Relaxed structures: Ti11Sb5

One point defect at a time was put into Ti11Sb5: Ti-on-Sb antisite (site 2 of 2); B interstitial; N interstitial. The perfect cell has 32 atoms. Its lattice was held, and the atoms relaxed.

Ti11Sb5 (C2), relaxed in r2SCAN:
{"group": "C2", "cell": {"a": 11.785, "b": 10.511, "c": 5.332, "beta": 116.9}, "sites": [["Sb", "2b", 0, 0.9999, 0.5], ["Sb", "4c", 0.1628, 0.3372, 0.4127], ["Sb", "4c", 0.1628, 0.6628, 0.9128], ["Ti", "2a", 0, 0.5001, 0], ["Ti", "2a", 0, 0, 0], ["Ti", "2b", 0, 0.5, 0.5], ["Ti", "4c", 0.0771, 0.2224, 0.8421], ["Ti", "4c", 0.0771, 0.7775, 0.3117], ["Ti", "4c", 0.2224, 0.0771, 0.4571], ["Ti", "4c", 0.2224, 0.9229, 0.9878]]}

Ti11Sb5 (C2), relaxed in PBEsol:
{"group": "C2", "cell": {"a": 11.681, "b": 10.426, "c": 5.266, "beta": 116.8}, "sites": [["Sb", "2b", 0, 0, 0.5], ["Sb", "4c", 0.1632, 0.3368, 0.4132], ["Sb", "4c", 0.1632, 0.6632, 0.9132], ["Ti", "2a", 0, 0, 0], ["Ti", "2a", 0, 0.5001, 0], ["Ti", "2b", 0, 0.5, 0.5], ["Ti", "4c", 0.077, 0.2224, 0.841], ["Ti", "4c", 0.077, 0.7776, 0.3128], ["Ti", "4c", 0.2224, 0.923, 0.9865], ["Ti", "4c", 0.2224, 0.077, 0.4584]]}

A neutral Ti-on-Sb antisite (site 2 of 2) in Ti11Sb5 (C2), 32-atom cell, relaxed in r2SCAN:
32
Lattice="-5.2553 5.2552 2.6657 5.2553 5.2552 2.6657 0 0.0001 -10.6632" pbc="T T T"
Ti -0.824 2.337 -9.39
Ti -0.159 5.054 -7.979
Ti -5.173 5.238 -7.989
Ti 2.975 4.464 -6.787
Ti -2.778 6.009 -6.727
Ti 0.762 2.463 -6.594
Sb 1.655 6.893 -6.619
Ti -1.837 3.412 -6.544
Ti -0.061 0.112 -5.339
Ti -0.175 5.091 -5.342
Sb -5.236 5.267 -5.332
Ti 0.776 8.128 -4.08
Ti -0.784 2.422 -3.986
Sb 1.734 3.545 -3.987
Ti 2.845 6.039 -4.036
Sb -1.74 6.989 -3.99
Ti -2.912 4.494 -3.893
Ti 0 5.273 -2.661
Sb 1.758 7.043 -1.515
Ti 2.91 4.453 -1.394
Ti -2.931 6.074 -1.396
Ti 0.84 2.334 -1.271
Sb -1.672 3.574 -1.294
Ti -0.792 8.204 -1.224
Sb -5.235 5.256 0
Ti 0.084 5.326 -0.022
Ti 0.844 8.22 1.17
Sb 1.728 3.529 1.311
Sb -1.668 6.981 1.35
Ti -2.854 4.41 1.425
Ti 2.953 6.076 1.446
Ti -0.799 8.207 4.056

A neutral Ti-on-Sb antisite (site 2 of 2) in Ti11Sb5 (C2), 32-atom cell, relaxed in PBEsol:
32
Lattice="-5.213 5.213 2.6332 5.213 5.213 2.6332 0 0.0001 -10.5328" pbc="T T T"
Ti -0.825 2.319 -9.272
Ti -0.157 5.019 -7.882
Ti -5.136 5.203 -7.892
Ti 2.951 4.43 -6.695
Ti -2.758 5.955 -6.641
Sb 1.642 6.843 -6.554
Ti 0.759 2.441 -6.518
Ti -1.819 3.383 -6.467
Ti -0.054 0.109 -5.273
Ti -0.164 5.059 -5.282
Sb -5.186 5.229 -5.266
Ti 2.843 6.004 -3.977
Ti 0.781 8.081 -4.032
Ti -0.777 2.397 -3.93
Sb 1.728 3.52 -3.947
Sb -1.723 6.937 -3.939
Ti -2.89 4.454 -3.842
Ti -0.001 5.225 -2.628
Sb 1.743 6.983 -1.473
Ti 2.888 4.418 -1.377
Ti -2.904 6.024 -1.373
Ti 0.827 2.32 -1.267
Sb -1.669 3.536 -1.279
Ti -0.781 8.138 -1.218
Sb -5.196 5.211 0
Ti 0.075 5.271 -0.018
Ti 0.83 8.146 1.177
Sb 1.712 3.488 1.298
Sb -1.667 6.928 1.33
Ti -2.835 4.376 1.395
Ti 2.919 6.02 1.407
Ti -0.796 8.139 4.004

A neutral B interstitial in Ti11Sb5 (C2), 32-atom cell, relaxed in r2SCAN:
33
Lattice="-5.2553 5.2552 2.6657 5.2553 5.2552 2.6657 0 0.0001 -10.6632" pbc="T T T"
Ti 0.021 0.038 -10.631
Ti -0.819 2.395 -9.385
Ti 2.929 4.397 -6.793
Sb -1.604 3.486 -6.669
B -3.594 4.544 -6.712
Ti 0.848 2.26 -6.581
Ti -2.616 6.327 -6.591
Sb 1.738 6.964 -6.625
Ti 0.039 5.24 -5.292
Sb 5.142 5.265 -5.315
Ti -2.951 4.416 -4.171
Ti -0.818 2.316 -4.101
Sb 1.701 3.499 -3.957
Sb -1.733 6.896 -3.916
Ti 0.783 7.926 -3.945
Ti 2.908 6.002 -3.795
Sb 0.019 0.025 -2.644
Ti 0.016 5.211 -2.622
Ti -2.937 6.037 -1.409
Sb -1.753 3.537 -1.35
Ti 2.929 4.44 -1.34
Sb 1.698 6.943 -1.257
Ti 0.78 2.39 -1.226
Ti -0.843 8.12 -1.244
Ti -0.084 5.252 0.019
Ti 0.024 10.457 -0.001
Sb 1.691 3.632 1.314
Sb -1.746 6.976 1.348
Ti 0.791 8.159 1.281
Ti 2.931 6.092 1.419
Ti -2.927 4.456 1.564
Ti 0.011 5.323 2.685
Ti -0.758 8.267 4.129

A neutral B interstitial in Ti11Sb5 (C2), 32-atom cell, relaxed in PBEsol:
33
Lattice="-5.213 5.213 2.6332 5.213 5.213 2.6332 0 0.0001 -10.5328" pbc="T T T"
Ti 0.01 0.042 -10.504
Ti -0.814 2.374 -9.266
Ti 2.896 4.362 -6.699
Sb -1.583 3.449 -6.592
B -3.56 4.514 -6.63
Ti 0.844 2.239 -6.513
Ti -2.57 6.286 -6.512
Sb 1.726 6.914 -6.545
Sb 5.098 5.218 -5.253
Ti 0.036 5.204 -5.222
Ti -2.922 4.383 -4.14
Ti -0.808 2.294 -4.045
Sb 1.691 3.468 -3.916
Sb -1.72 6.845 -3.854
Ti 0.786 7.853 -3.889
Ti 2.887 5.952 -3.751
Sb 0.014 0.022 -2.612
Ti 0.022 5.168 -2.584
Ti -2.915 5.988 -1.38
Sb -1.749 3.504 -1.339
Ti 2.902 4.405 -1.322
Ti 0.766 2.369 -1.217
Sb 1.691 6.895 -1.231
Ti -0.836 8.052 -1.237
Ti -0.084 5.206 0.014
Ti 0.029 10.37 -0.002
Sb 1.678 3.599 1.299
Sb -1.743 6.923 1.314
Ti 0.778 8.091 1.277
Ti 2.902 6.044 1.397
Ti -2.907 4.422 1.55
Ti 0.009 5.286 2.647
Ti -0.754 8.2 4.09

A neutral N interstitial in Ti11Sb5 (C2), 32-atom cell, relaxed in r2SCAN:
33
Lattice="-5.2553 5.2552 2.6657 5.2553 5.2552 2.6657 0 0.0001 -10.6632" pbc="T T T"
Ti -0.832 2.423 -9.367
Sb -0.014 0.054 -8
Sb 1.71 7.062 -6.917
Ti -2.933 6.141 -6.756
Ti 2.89 4.507 -6.742
Ti 0.767 2.408 -6.623
Sb -1.751 3.603 -6.64
Ti 0.052 5.361 -5.359
Ti -0.829 2.366 -4.108
Ti 0.719 8.257 -4.133
Sb 1.701 3.482 -3.995
Ti -2.906 4.466 -3.972
N 1.08 6.398 -4.009
Sb -1.831 7.014 -4.006
Ti 2.938 6.043 -3.871
Sb 0.005 0.063 -2.667
Ti -5.213 5.287 -2.666
Ti 0.06 5.37 -2.659
Sb -1.682 3.599 -1.37
Ti 2.929 4.507 -1.417
Ti -2.907 6.074 -1.377
Ti -0.808 8.208 -1.253
Ti 0.81 2.391 -1.233
Sb 1.734 7.016 -1.09
Ti -0.037 0.103 -0.004
Ti -0.032 5.297 0.019
Sb 1.7 3.613 1.336
Sb -1.715 7.027 1.334
Ti 0.808 8.257 1.289
Ti -2.945 4.512 1.446
Ti 2.939 6.124 1.363
Ti -0.038 5.295 2.664
Ti -0.815 8.25 4.069

A neutral N interstitial in Ti11Sb5 (C2), 32-atom cell, relaxed in PBEsol:
33
Lattice="-5.213 5.213 2.6332 5.213 5.213 2.6332 0 0.0001 -10.5328" pbc="T T T"
Ti -0.826 2.403 -9.242
Sb -0.009 0.055 -7.902
Sb 1.698 7.005 -6.817
Ti 2.871 4.471 -6.654
Ti -2.907 6.09 -6.669
Sb -1.741 3.568 -6.569
Ti 0.762 2.391 -6.546
Ti 0.037 5.309 -5.297
Ti -0.825 2.351 -4.054
Ti 0.716 8.197 -4.079
N 1.068 6.344 -3.959
Sb -1.812 6.96 -3.954
Sb 1.69 3.458 -3.949
Ti -2.88 4.426 -3.93
Ti 2.922 5.998 -3.826
Sb 0.006 0.068 -2.635
Ti -5.165 5.247 -2.633
Ti 0.048 5.311 -2.622
Ti 2.907 4.471 -1.389
Ti -2.877 6.027 -1.355
Sb -1.68 3.559 -1.343
Ti 0.805 2.377 -1.224
Ti -0.801 8.147 -1.243
Sb 1.717 6.961 -1.089
Ti -0.036 0.107 -0.005
Ti -0.03 5.254 0.018
Sb 1.691 3.577 1.322
Ti 2.911 6.069 1.346
Sb -1.705 6.976 1.316
Ti 0.798 8.191 1.276
Ti -2.92 4.477 1.417
Ti -0.034 5.255 2.63
Ti -0.809 8.187 4.009
